Relaxed structures from a DFT study of Zr on W's site in free-standing monolayer 2H-WSe2

They can include metastable forms and reference structures, such as a clean host or a free molecule. Learned potentials proposed many of the starting structures, and made any amorphous part.

A slab (Se72W35Zr, charge +2, net moment 2 μB), relaxed in r2SCAN+rVV10:
108
Lattice="19.7951 0 0 -9.8975 17.143 0 0 0 19" pbc="T T F"
Se 6.607 1.905 7.832
Se 9.895 1.904 7.826
Se 13.191 1.908 7.833
Se -0.002 2.031 7.815
Se -1.663 4.824 7.812
Se 1.666 4.819 7.816
Se 4.954 4.763 7.832
Se 8.25 4.763 7.833
Se 11.547 4.76 7.833
Se 14.839 4.762 7.833
Se -3.303 7.63 7.831
Se -0.001 7.636 7.834
Se 3.305 7.632 7.83
Se 6.603 7.614 7.827
Se 9.896 7.614 7.832
Se 13.194 7.618 7.825
Se -4.941 10.463 7.829
Se -1.645 10.479 7.825
Se 1.647 10.476 7.825
Se 4.938 10.462 7.83
Se 8.248 10.468 7.831
Se 11.55 10.465 7.832
Se -6.555 13.292 7.817
Se -3.281 13.321 7.833
Se -0.002 13.325 7.825
Se 3.282 13.323 7.834
Se 6.555 13.288 7.816
Se -8.136 16.124 7.811
Se 8.135 16.126 7.815
Se -4.893 16.171 7.817
Se -1.636 16.187 7.829
Se 1.636 16.185 7.831
Se 4.887 16.168 7.812
Se 3.295 1.903 7.851
Se 16.508 1.896 7.852
Se 9.895 13.335 7.851
W 9.899 0.004 9.499
W 13.178 -0.001 9.499
W 4.957 2.857 9.5
W 8.255 2.857 9.5
W 11.537 2.852 9.499
W 14.849 2.854 9.499
W -1.664 2.965 9.5
W 1.664 2.953 9.5
W 0.001 5.729 9.5
W 3.31 5.734 9.5
W 6.598 5.716 9.5
W 9.899 5.711 9.499
W 13.195 5.722 9.499
W 16.486 5.727 9.499
W -1.653 8.587 9.499
W 1.652 8.582 9.5
W 4.956 8.565 9.5
W 8.244 8.567 9.5
W 11.549 8.563 9.499
W 14.842 8.566 9.499
W -6.586 11.412 9.499
W -3.291 11.415 9.499
W 0.002 11.425 9.499
W 3.289 11.418 9.499
W 6.585 11.407 9.499
W 9.9 11.419 9.5
W -8.174 14.221 9.5
W 8.17 14.222 9.5
W -4.93 14.273 9.5
W -1.635 14.282 9.499
W 1.632 14.278 9.499
W 4.935 14.275 9.499
Zr -9.891 17.137 9.5
W -6.508 17.109 9.5
W -3.28 17.138 9.5
W 6.495 17.098 9.499
Se 3.295 1.903 11.149
Se 16.507 1.896 11.147
Se 9.895 13.335 11.149
Se 6.607 1.905 11.167
Se 9.895 1.904 11.173
Se 13.191 1.908 11.166
Se -0.003 2.032 11.185
Se -1.663 4.824 11.187
Se 1.666 4.819 11.184
Se 4.954 4.763 11.168
Se 8.25 4.763 11.167
Se 11.547 4.76 11.165
Se 14.839 4.762 11.166
Se -3.303 7.63 11.168
Se -0.001 7.636 11.165
Se 3.305 7.633 11.17
Se 6.603 7.615 11.172
Se 9.896 7.614 11.167
Se 13.194 7.618 11.173
Se -4.941 10.463 11.169
Se -1.645 10.479 11.174
Se 1.647 10.476 11.173
Se 4.938 10.462 11.169
Se 8.248 10.468 11.168
Se 11.55 10.465 11.167
Se -6.555 13.292 11.183
Se -3.281 13.321 11.165
Se -0.002 13.325 11.174
Se 3.282 13.323 11.165
Se 6.555 13.288 11.183
Se -8.136 16.124 11.189
Se 8.135 16.126 11.185
Se -4.893 16.171 11.183
Se -1.635 16.187 11.169
Se 1.637 16.185 11.168
Se 4.886 16.168 11.186

A slab (Se72W35Zr, charge +2), relaxed in r2SCAN+rVV10:
108
Lattice="19.7951 0 0 -9.8975 17.143 0 0 0 19" pbc="T T F"
Se 3.319 1.913 7.832
Se 6.612 1.905 7.834
Se 9.897 1.906 7.83
Se 13.194 1.906 7.832
Se -0.009 2.032 7.803
Se -1.661 4.829 7.812
Se 1.668 4.796 7.841
Se 4.958 4.771 7.833
Se 8.254 4.763 7.828
Se 11.547 4.761 7.835
Se 14.84 4.763 7.834
Se -3.303 7.631 7.834
Se 0.004 7.637 7.831
Se 3.303 7.632 7.822
Se 6.601 7.614 7.83
Se 9.899 7.616 7.835
Se 13.197 7.616 7.823
Se -4.938 10.464 7.834
Se -1.643 10.477 7.824
Se 1.644 10.474 7.827
Se 4.938 10.461 7.832
Se 8.249 10.469 7.832
Se 11.547 10.466 7.834
Se -6.544 13.287 7.812
Se -3.28 13.324 7.831
Se -0.002 13.327 7.827
Se 3.28 13.32 7.834
Se 6.545 13.283 7.81
Se -8.139 16.115 7.8
Se 8.142 16.127 7.842
Se -4.908 16.186 7.841
Se -1.634 16.184 7.822
Se 1.633 16.186 7.833
Se 4.879 16.166 7.81
Se 16.512 1.896 7.857
Se 9.901 13.348 7.856
Zr 0.07 0.034 9.5
W 3.337 0.012 9.5
W 9.891 0.001 9.5
W 13.177 -0.001 9.5
W 1.68 2.88 9.5
W 4.964 2.864 9.5
W 8.255 2.864 9.5
W 11.545 2.851 9.5
W 14.851 2.854 9.5
W -1.659 2.972 9.5
W -3.307 5.725 9.5
W -0.005 5.739 9.5
W 3.315 5.748 9.5
W 6.609 5.713 9.5
W 9.896 5.712 9.5
W 13.196 5.723 9.5
W -1.648 8.586 9.5
W 1.658 8.578 9.5
W 4.948 8.563 9.5
W 8.244 8.569 9.5
W 11.557 8.562 9.5
W 14.837 8.564 9.5
W -3.283 11.419 9.5
W -0.001 11.426 9.5
W 3.287 11.416 9.5
W 6.59 11.409 9.5
W 9.899 11.431 9.5
W 13.204 11.413 9.5
W -8.153 14.215 9.5
W 8.148 14.212 9.5
W -4.928 14.267 9.5
W -1.638 14.286 9.5
W 1.635 14.278 9.5
W 4.933 14.275 9.5
W -3.259 17.136 9.5
W 6.485 17.088 9.5
Se 16.512 1.896 11.143
Se 9.9 13.348 11.144
Se 3.319 1.913 11.168
Se 6.612 1.905 11.167
Se 9.897 1.906 11.17
Se 13.194 1.906 11.168
Se -0.009 2.032 11.197
Se -1.661 4.829 11.188
Se 1.668 4.796 11.159
Se 4.958 4.771 11.167
Se 8.254 4.763 11.172
Se 11.547 4.761 11.165
Se 14.84 4.763 11.167
Se -3.303 7.631 11.166
Se 0.004 7.637 11.169
Se 3.303 7.632 11.178
Se 6.601 7.614 11.17
Se 9.898 7.616 11.165
Se 13.197 7.616 11.178
Se -4.938 10.464 11.166
Se -1.643 10.477 11.176
Se 1.644 10.474 11.173
Se 4.938 10.461 11.168
Se 8.249 10.469 11.168
Se 11.547 10.466 11.166
Se -6.544 13.287 11.188
Se -3.28 13.324 11.169
Se -0.002 13.327 11.173
Se 3.28 13.32 11.166
Se 6.545 13.283 11.19
Se -8.139 16.115 11.2
Se 8.142 16.127 11.157
Se -4.908 16.186 11.16
Se -1.634 16.184 11.178
Se 1.633 16.186 11.168
Se 4.879 16.166 11.19

A slab (Se72W35Zr, net moment 2 μB), relaxed in r2SCAN+rVV10:
108
Lattice="19.7951 0 0 -9.8975 17.143 0 0 0 19" pbc="T T F"
Se 6.604 1.905 7.834
Se 9.898 1.904 7.831
Se 13.191 1.905 7.833
Se 0.001 2.022 7.822
Se -1.662 4.82 7.818
Se 1.663 4.82 7.817
Se 4.953 4.763 7.835
Se 8.249 4.761 7.836
Se 11.546 4.761 7.836
Se 14.843 4.763 7.835
Se -3.304 7.633 7.832
Se 0 7.637 7.835
Se 3.305 7.632 7.833
Se 6.601 7.617 7.833
Se 9.898 7.615 7.833
Se 13.195 7.618 7.833
Se -4.939 10.467 7.828
Se -1.647 10.478 7.831
Se 1.647 10.478 7.831
Se 4.94 10.467 7.828
Se 8.246 10.467 7.836
Se 11.55 10.468 7.837
Se -6.576 13.303 7.838
Se -3.286 13.321 7.833
Se 0 13.327 7.829
Se 3.287 13.321 7.832
Se 6.578 13.303 7.838
Se 9.898 13.32 7.834
Se -8.139 16.133 7.799
Se 8.141 16.134 7.8
Se -4.893 16.17 7.819
Se -1.637 16.185 7.833
Se 1.638 16.185 7.833
Se 4.895 16.17 7.82
Se 3.291 1.897 7.858
Se 16.504 1.898 7.857
W 9.898 0.001 9.5
W 4.955 2.857 9.5
W 8.252 2.854 9.5
W 11.544 2.855 9.5
W 14.841 2.856 9.5
W -1.66 2.956 9.5
W 1.66 2.958 9.5
W -3.306 5.734 9.5
W 0.001 5.734 9.5
W 3.307 5.733 9.5
W 6.599 5.716 9.5
W 9.898 5.713 9.5
W 13.197 5.716 9.5
W -4.951 8.573 9.5
W -1.652 8.582 9.5
W 1.653 8.582 9.5
W 4.951 8.573 9.5
W 8.25 8.564 9.5
W 11.546 8.564 9.5
W -6.579 11.404 9.5
W -3.294 11.419 9.5
W 0 11.428 9.5
W 3.295 11.42 9.5
W 6.581 11.404 9.5
W 9.897 11.421 9.5
W 8.234 14.243 9.5
W 11.563 14.241 9.5
W -4.925 14.277 9.5
W -1.64 14.278 9.5
W 1.641 14.278 9.499
W 4.926 14.276 9.499
W -6.512 17.096 9.5
W -3.28 17.14 9.5
W 3.28 17.141 9.499
W 6.516 17.097 9.499
Zr 9.901 17.1 9.5
Se 3.291 1.897 11.142
Se 16.504 1.898 11.142
Se 6.604 1.905 11.166
Se 9.898 1.904 11.168
Se 13.191 1.905 11.166
Se 0.001 2.022 11.178
Se -1.662 4.819 11.182
Se 1.663 4.82 11.183
Se 4.953 4.763 11.165
Se 8.249 4.761 11.164
Se 11.546 4.761 11.164
Se 14.843 4.763 11.164
Se -3.304 7.633 11.167
Se 0 7.637 11.165
Se 3.305 7.633 11.167
Se 6.601 7.618 11.166
Se 9.898 7.615 11.167
Se 13.195 7.617 11.167
Se -4.939 10.467 11.172
Se -1.646 10.478 11.169
Se 1.648 10.478 11.169
Se 4.94 10.467 11.172
Se 8.246 10.467 11.164
Se 11.55 10.468 11.164
Se -6.576 13.303 11.163
Se -3.286 13.321 11.167
Se 0.001 13.327 11.17
Se 3.287 13.321 11.167
Se 6.577 13.303 11.161
Se 9.898 13.32 11.166
Se -8.139 16.133 11.201
Se 8.141 16.134 11.2
Se -4.893 16.17 11.182
Se -1.637 16.185 11.166
Se 1.638 16.185 11.166
Se 4.894 16.17 11.179

A slab (Se72W35Zr), relaxed in r2SCAN+rVV10:
108
Lattice="19.7951 0 0 -9.8975 17.143 0 0 0 19" pbc="T T F"
Se 3.316 1.909 7.833
Se 6.611 1.905 7.834
Se 9.899 1.904 7.832
Se 13.199 1.904 7.835
Se -0.003 2.015 7.825
Se -1.658 4.832 7.807
Se 1.666 4.796 7.838
Se 4.955 4.767 7.836
Se 8.253 4.763 7.832
Se 11.55 4.76 7.838
Se 14.847 4.759 7.835
Se -3.302 7.633 7.837
Se 0.004 7.637 7.833
Se 3.304 7.633 7.826
Se 6.601 7.617 7.836
Se 9.899 7.614 7.832
Se 13.197 7.617 7.832
Se -4.94 10.471 7.829
Se -1.647 10.481 7.83
Se 1.647 10.477 7.833
Se 4.939 10.465 7.827
Se 8.246 10.468 7.837
Se 11.552 10.464 7.835
Se -6.582 13.31 7.841
Se -3.289 13.327 7.831
Se -0.003 13.328 7.83
Se 3.285 13.319 7.834
Se 6.576 13.301 7.84
Se 9.901 13.315 7.833
Se -8.148 16.132 7.759
Se 8.149 16.136 7.824
Se -4.92 16.187 7.84
Se -1.641 16.185 7.829
Se 1.636 16.185 7.838
Se 4.883 16.161 7.808
Se 16.526 1.886 7.873
W 3.333 0.013 9.5
W 9.892 0 9.5
W 1.685 2.89 9.5
W 4.96 2.857 9.499
W 8.256 2.861 9.5
W 11.548 2.85 9.5
W 14.851 2.854 9.5
W -1.632 2.987 9.5
W -3.303 5.725 9.5
W -0.008 5.738 9.5
W 3.312 5.746 9.5
W 6.605 5.712 9.5
W 9.899 5.713 9.5
W 13.203 5.716 9.5
W -4.952 8.575 9.5
W -1.646 8.586 9.5
W 1.657 8.578 9.5
W 4.946 8.572 9.5
W 8.252 8.565 9.5
W 11.547 8.561 9.5
W -6.584 11.406 9.5
W -3.294 11.425 9.5
W -0.001 11.429 9.5
W 3.297 11.418 9.5
W 6.577 11.401 9.501
W 9.903 11.417 9.5
W 8.237 14.238 9.501
W 11.551 14.249 9.5
W -4.928 14.273 9.5
W -1.644 14.282 9.5
W 1.638 14.275 9.501
W 4.923 14.279 9.501
Zr -9.81 17.089 9.5
W -3.273 17.14 9.5
W 3.287 17.14 9.501
W 6.495 17.06 9.501
Se 16.527 1.886 11.128
Se 3.317 1.909 11.167
Se 6.611 1.905 11.165
Se 9.899 1.904 11.168
Se 13.199 1.905 11.166
Se -0.003 2.015 11.175
Se -1.658 4.833 11.193
Se 1.666 4.796 11.161
Se 4.955 4.767 11.163
Se 8.252 4.763 11.167
Se 11.55 4.76 11.162
Se 14.847 4.759 11.166
Se -3.302 7.633 11.163
Se 0.004 7.637 11.166
Se 3.304 7.632 11.173
Se 6.601 7.616 11.163
Se 9.899 7.614 11.167
Se 13.197 7.617 11.168
Se -4.94 10.471 11.17
Se -1.647 10.481 11.17
Se 1.647 10.477 11.167
Se 4.939 10.464 11.174
Se 8.246 10.467 11.164
Se 11.553 10.464 11.166
Se -6.582 13.31 11.159
Se -3.289 13.327 11.169
Se -0.004 13.328 11.17
Se 3.285 13.319 11.168
Se 6.576 13.301 11.162
Se 9.902 13.315 11.168
Se -8.147 16.132 11.241
Se 8.15 16.137 11.178
Se -4.92 16.187 11.159
Se -1.641 16.185 11.171
Se 1.636 16.185 11.164
Se 4.883 16.162 11.194

A slab (Se72W35Zr, charge +1, net moment 3 μB), relaxed in r2SCAN+rVV10:
108
Lattice="19.7951 0 0 -9.8975 17.143 0 0 0 19" pbc="T T F"
Se 6.606 1.908 7.837
Se 9.897 1.908 7.83
Se 13.191 1.908 7.833
Se 0.002 2.033 7.814
Se -1.662 4.819 7.819
Se 1.665 4.818 7.822
Se 4.955 4.765 7.838
Se 8.25 4.763 7.837
Se 11.545 4.763 7.835
Se 14.841 4.766 7.834
Se -3.304 7.632 7.833
Se 0.001 7.636 7.838
Se 3.305 7.63 7.835
Se 6.601 7.616 7.832
Se 9.898 7.616 7.835
Se 13.195 7.618 7.83
Se -4.939 10.465 7.832
Se -1.645 10.478 7.83
Se 1.647 10.477 7.83
Se 4.941 10.464 7.832
Se 8.248 10.467 7.834
Se 11.548 10.468 7.834
Se -6.554 13.293 7.819
Se -3.283 13.324 7.837
Se 0.001 13.329 7.829
Se 3.285 13.324 7.834
Se 6.558 13.293 7.816
Se -8.133 16.125 7.813
Se 8.142 16.127 7.81
Se -4.89 16.174 7.82
Se -1.635 16.188 7.833
Se 1.637 16.189 7.831
Se 4.894 16.175 7.816
Se 3.296 1.901 7.856
Se 16.503 1.903 7.851
Se 9.9 13.338 7.851
Zr 0.004 -0.001 9.5
W 9.899 0.005 9.5
W 13.177 -0.001 9.498
W 4.955 2.859 9.504
W 8.254 2.856 9.502
W 11.542 2.857 9.5
W 14.843 2.859 9.499
W -1.663 2.952 9.501
W 1.666 2.952 9.504
W -3.308 5.733 9.501
W 0.001 5.731 9.503
W 3.309 5.732 9.504
W 6.601 5.719 9.503
W 9.898 5.714 9.501
W 13.195 5.719 9.5
W -1.653 8.583 9.502
W 1.654 8.583 9.502
W 4.954 8.568 9.502
W 8.245 8.566 9.501
W 11.551 8.566 9.501
W 14.842 8.568 9.501
W -6.586 11.411 9.501
W -3.29 11.418 9.501
W 0.001 11.428 9.501
W 3.292 11.419 9.5
W 6.588 11.411 9.499
W 9.898 11.423 9.5
W -8.172 14.224 9.501
W 8.176 14.225 9.498
W -4.932 14.276 9.502
W -1.636 14.283 9.501
W 1.639 14.283 9.499
W 4.935 14.277 9.498
W -6.505 17.107 9.504
W -3.277 17.141 9.503
W 6.511 17.108 9.497
Se 16.502 1.901 11.147
Se 9.897 13.338 11.149
Se 3.295 1.9 11.152
Se 6.607 1.907 11.17
Se 9.899 1.907 11.171
Se 13.191 1.907 11.165
Se 0 2.03 11.19
Se -1.663 4.818 11.184
Se 1.664 4.818 11.186
Se 4.956 4.765 11.17
Se 8.251 4.763 11.168
Se 11.546 4.762 11.166
Se 14.84 4.765 11.166
Se -3.304 7.631 11.169
Se 0.001 7.636 11.167
Se 3.305 7.632 11.171
Se 6.602 7.618 11.173
Se 9.898 7.617 11.167
Se 13.194 7.617 11.171
Se -4.94 10.465 11.169
Se -1.645 10.478 11.172
Se 1.647 10.479 11.172
Se 4.942 10.466 11.169
Se 8.248 10.469 11.166
Se 11.548 10.468 11.167
Se -6.555 13.292 11.184
Se -3.282 13.324 11.166
Se 0.002 13.329 11.172
Se 3.286 13.325 11.164
Se 6.558 13.294 11.18
Se -8.136 16.125 11.19
Se 8.14 16.127 11.186
Se -4.89 16.173 11.186
Se -1.633 16.188 11.17
Se 1.638 16.189 11.168
Se 4.895 16.175 11.18

A slab (Se72W35Zr, charge +1, net moment 1 μB), relaxed in r2SCAN+rVV10:
108
Lattice="19.7951 0 0 -9.8975 17.143 0 0 0 19" pbc="T T F"
Se 6.607 1.906 7.834
Se 9.9 1.906 7.829
Se 13.192 1.906 7.834
Se 0.002 2.028 7.813
Se -1.662 4.817 7.818
Se 1.665 4.817 7.818
Se 4.957 4.765 7.833
Se 8.252 4.762 7.834
Se 11.547 4.762 7.834
Se 14.842 4.765 7.833
Se -3.302 7.631 7.831
Se 0.002 7.636 7.834
Se 3.306 7.631 7.831
Se 6.602 7.616 7.829
Se 9.899 7.616 7.834
Se 13.197 7.616 7.829
Se -4.937 10.464 7.831
Se -1.643 10.477 7.828
Se 1.647 10.477 7.828
Se 4.941 10.464 7.831
Se 8.249 10.467 7.834
Se 11.55 10.467 7.834
Se -6.554 13.292 7.818
Se -3.281 13.322 7.835
Se 0.002 13.327 7.828
Se 3.285 13.323 7.835
Se 6.557 13.292 7.818
Se -8.136 16.126 7.812
Se 8.139 16.126 7.812
Se -4.89 16.172 7.818
Se -1.633 16.187 7.831
Se 1.637 16.187 7.831
Se 4.893 16.172 7.818
Se 3.297 1.901 7.852
Se 16.502 1.901 7.852
Se 9.899 13.337 7.852
W 9.899 0.004 9.5
W -1.662 2.95 9.5
W 1.666 2.95 9.5
W 4.956 2.859 9.5
W 8.256 2.855 9.5
W 11.543 2.855 9.5
W 14.843 2.859 9.5
W -3.307 5.732 9.5
W 0.002 5.732 9.5
W 3.311 5.732 9.5
W 6.603 5.718 9.499
W 9.899 5.713 9.499
W 13.196 5.718 9.5
W -1.651 8.583 9.5
W 1.655 8.583 9.499
W 4.955 8.567 9.499
W 8.246 8.565 9.499
W 11.553 8.565 9.499
W 14.844 8.567 9.5
W -6.584 11.41 9.5
W -3.288 11.418 9.5
W 0.002 11.427 9.5
W 3.291 11.418 9.5
W 6.588 11.411 9.5
W 9.899 11.422 9.5
W -8.171 14.222 9.5
W 8.174 14.221 9.5
W -4.931 14.275 9.5
W -1.635 14.281 9.5
W 1.639 14.281 9.5
W 4.935 14.275 9.5
Zr -9.896 17.138 9.5
W -6.504 17.108 9.5
W -3.276 17.14 9.5
W 3.28 17.14 9.5
W 6.507 17.108 9.5
Se 3.297 1.901 11.147
Se 16.502 1.901 11.148
Se 9.899 13.337 11.148
Se 6.607 1.907 11.166
Se 9.899 1.906 11.17
Se 13.192 1.907 11.166
Se 0.002 2.029 11.187
Se -1.661 4.818 11.181
Se 1.666 4.818 11.181
Se 4.957 4.765 11.166
Se 8.252 4.762 11.165
Se 11.547 4.762 11.165
Se 14.842 4.765 11.166
Se -3.302 7.631 11.168
Se 0.002 7.636 11.165
Se 3.306 7.631 11.168
Se 6.602 7.616 11.17
Se 9.899 7.616 11.165
Se 13.197 7.616 11.17
Se -4.937 10.464 11.168
Se -1.643 10.477 11.172
Se 1.647 10.477 11.172
Se 4.941 10.464 11.168
Se 8.249 10.467 11.166
Se 11.55 10.467 11.166
Se -6.554 13.292 11.182
Se -3.281 13.322 11.165
Se 0.002 13.327 11.171
Se 3.285 13.322 11.165
Se 6.557 13.292 11.182
Se -8.136 16.126 11.188
Se 8.139 16.126 11.188
Se -4.89 16.172 11.182
Se -1.633 16.187 11.168
Se 1.637 16.187 11.168
Se 4.893 16.172 11.182

A slab (Se72W35Zr, charge +1, net moment 3 μB), relaxed in HSE06:
108
Lattice="19.7233 0 0 -9.8616 17.0809 0 0 0 19" pbc="T T F"
Se 6.583 1.9 7.838
Se 9.862 1.9 7.833
Se 13.141 1.901 7.837
Se 0.001 2.03 7.818
Se 4.938 4.749 7.838
Se 8.22 4.745 7.839
Se 11.503 4.746 7.838
Se 14.787 4.75 7.837
Se -1.656 4.806 7.818
Se 1.658 4.806 7.819
Se -3.292 7.605 7.836
Se 0.001 7.61 7.84
Se 3.293 7.604 7.836
Se 6.577 7.589 7.833
Se 9.862 7.589 7.838
Se 13.147 7.59 7.833
Se -4.921 10.426 7.836
Se -1.638 10.44 7.832
Se 1.641 10.44 7.832
Se 4.922 10.426 7.835
Se 8.217 10.429 7.837
Se 11.507 10.429 7.837
Se -6.527 13.242 7.818
Se 6.529 13.242 7.817
Se -3.27 13.275 7.839
Se 0.001 13.28 7.832
Se 3.271 13.275 7.839
Se -8.102 16.065 7.817
Se -4.87 16.113 7.818
Se -1.628 16.129 7.836
Se 1.63 16.129 7.835
Se 4.872 16.113 7.817
Se 8.105 16.066 7.817
Se 3.284 1.895 7.861
Se 16.441 1.896 7.859
Se 9.863 13.289 7.86
Zr 0.002 -0.001 9.5
W 9.862 0.006 9.5
W 8.224 2.846 9.501
W 11.5 2.846 9.5
W 4.941 2.851 9.501
W 14.784 2.852 9.5
W -1.659 2.954 9.5
W 1.66 2.954 9.501
W -3.294 5.712 9.5
W 0.001 5.711 9.501
W 3.296 5.712 9.501
W 6.577 5.698 9.501
W 9.862 5.693 9.5
W 13.147 5.699 9.5
W 4.937 8.537 9.501
W 8.215 8.535 9.5
W 11.509 8.535 9.5
W 14.788 8.537 9.5
W -1.647 8.553 9.5
W 1.649 8.553 9.501
W -6.561 11.371 9.5
W -3.277 11.377 9.5
W 0.001 11.387 9.5
W 3.279 11.377 9.5
W 6.563 11.371 9.5
W 9.862 11.376 9.5
W -8.132 14.165 9.5
W -4.914 14.224 9.501
W -1.629 14.231 9.5
W 1.632 14.231 9.5
W 4.916 14.225 9.499
W 8.134 14.166 9.499
W -6.472 17.04 9.501
W 6.474 17.041 9.499
W -3.266 17.078 9.501
W 3.268 17.078 9.499
Se 3.284 1.895 11.141
Se 16.44 1.895 11.14
Se 9.862 13.289 11.14
Se 6.583 1.9 11.164
Se 9.863 1.9 11.167
Se 13.142 1.9 11.163
Se 0 2.029 11.183
Se 4.938 4.749 11.164
Se 8.221 4.745 11.163
Se 11.504 4.745 11.162
Se 14.786 4.75 11.163
Se -1.657 4.806 11.183
Se 1.658 4.805 11.183
Se -3.292 7.605 11.165
Se 0.001 7.61 11.162
Se 3.293 7.605 11.166
Se 6.578 7.59 11.168
Se 9.862 7.589 11.162
Se 13.147 7.59 11.168
Se -4.921 10.426 11.165
Se -1.638 10.44 11.168
Se 1.641 10.44 11.169
Se 4.923 10.427 11.165
Se 8.217 10.429 11.163
Se 11.507 10.429 11.163
Se -6.527 13.242 11.183
Se 6.529 13.243 11.182
Se -3.269 13.275 11.162
Se 0.001 13.28 11.168
Se 3.272 13.275 11.161
Se -8.103 16.065 11.183
Se -4.87 16.112 11.183
Se -1.628 16.129 11.165
Se 1.63 16.129 11.164
Se 4.872 16.113 11.182
Se 8.105 16.065 11.182

A slab (Se72W35Zr, charge +1, net moment 1 μB), relaxed in HSE06:
108
Lattice="19.7233 0 0 -9.8616 17.0809 0 0 0 19" pbc="T T F"
Se 6.583 1.9 7.837
Se 9.862 1.9 7.833
Se 13.141 1.901 7.838
Se 0.001 2.029 7.818
Se 8.221 4.746 7.838
Se 11.504 4.745 7.838
Se -1.657 4.806 7.818
Se 1.658 4.806 7.818
Se 4.938 4.75 7.837
Se 14.786 4.75 7.837
Se -3.292 7.605 7.835
Se 0.001 7.611 7.839
Se 3.293 7.605 7.835
Se 6.577 7.59 7.833
Se 9.862 7.589 7.838
Se 13.147 7.59 7.833
Se -4.921 10.427 7.835
Se -1.639 10.44 7.832
Se 1.64 10.44 7.832
Se 4.922 10.426 7.835
Se 8.217 10.429 7.837
Se 11.508 10.429 7.837
Se -6.527 13.242 7.818
Se 6.528 13.242 7.818
Se -3.27 13.275 7.839
Se 0.001 13.28 7.832
Se 3.271 13.275 7.839
Se -8.104 16.066 7.817
Se -4.87 16.112 7.818
Se -1.628 16.129 7.835
Se 1.629 16.129 7.835
Se 4.871 16.113 7.818
Se 8.104 16.065 7.818
Se 3.284 1.895 7.859
Se 16.44 1.895 7.86
Se 9.862 13.289 7.86
Zr 0.001 -0.001 9.5
W 9.862 0.006 9.5
W 8.224 2.846 9.5
W 11.5 2.846 9.5
W 4.94 2.852 9.5
W 14.784 2.852 9.5
W -1.661 2.955 9.5
W 1.662 2.955 9.5
W -3.295 5.712 9.5
W 0.001 5.712 9.5
W 3.296 5.713 9.5
W 6.577 5.698 9.5
W 9.862 5.693 9.5
W 13.147 5.698 9.5
W 4.937 8.537 9.5
W 8.215 8.535 9.5
W 11.509 8.535 9.5
W 14.788 8.537 9.5
W -1.647 8.553 9.5
W 1.648 8.553 9.5
W -6.562 11.371 9.5
W -3.277 11.377 9.5
W 0.001 11.387 9.5
W 3.279 11.377 9.5
W 6.562 11.37 9.5
W 9.862 11.376 9.5
W -8.132 14.164 9.5
W -4.914 14.224 9.5
W -1.63 14.231 9.5
W 1.631 14.231 9.5
W 4.915 14.224 9.5
W 8.134 14.166 9.5
W -6.471 17.042 9.5
W 6.473 17.041 9.5
W -3.266 17.078 9.5
W 3.267 17.078 9.5
Se 3.284 1.895 11.14
Se 16.44 1.895 11.141
Se 9.862 13.289 11.14
Se 6.583 1.9 11.163
Se 9.862 1.9 11.168
Se 13.141 1.901 11.163
Se 0.001 2.028 11.182
Se 8.221 4.746 11.162
Se 11.504 4.746 11.162
Se -1.657 4.806 11.182
Se 1.658 4.806 11.182
Se 4.938 4.75 11.163
Se 14.786 4.75 11.164
Se -3.292 7.605 11.165
Se 0.001 7.611 11.161
Se 3.293 7.605 11.165
Se 6.577 7.589 11.167
Se 9.862 7.589 11.162
Se 13.147 7.59 11.167
Se -4.921 10.427 11.165
Se -1.639 10.44 11.168
Se 1.64 10.44 11.168
Se 4.922 10.426 11.165
Se 8.217 10.429 11.163
Se 11.507 10.43 11.163
Se -6.527 13.242 11.183
Se 6.528 13.242 11.182
Se -3.27 13.275 11.161
Se 0.001 13.28 11.168
Se 3.271 13.275 11.161
Se -8.104 16.066 11.182
Se -4.87 16.113 11.182
Se -1.628 16.129 11.165
Se 1.629 16.129 11.165
Se 4.871 16.113 11.182
Se 8.105 16.065 11.182
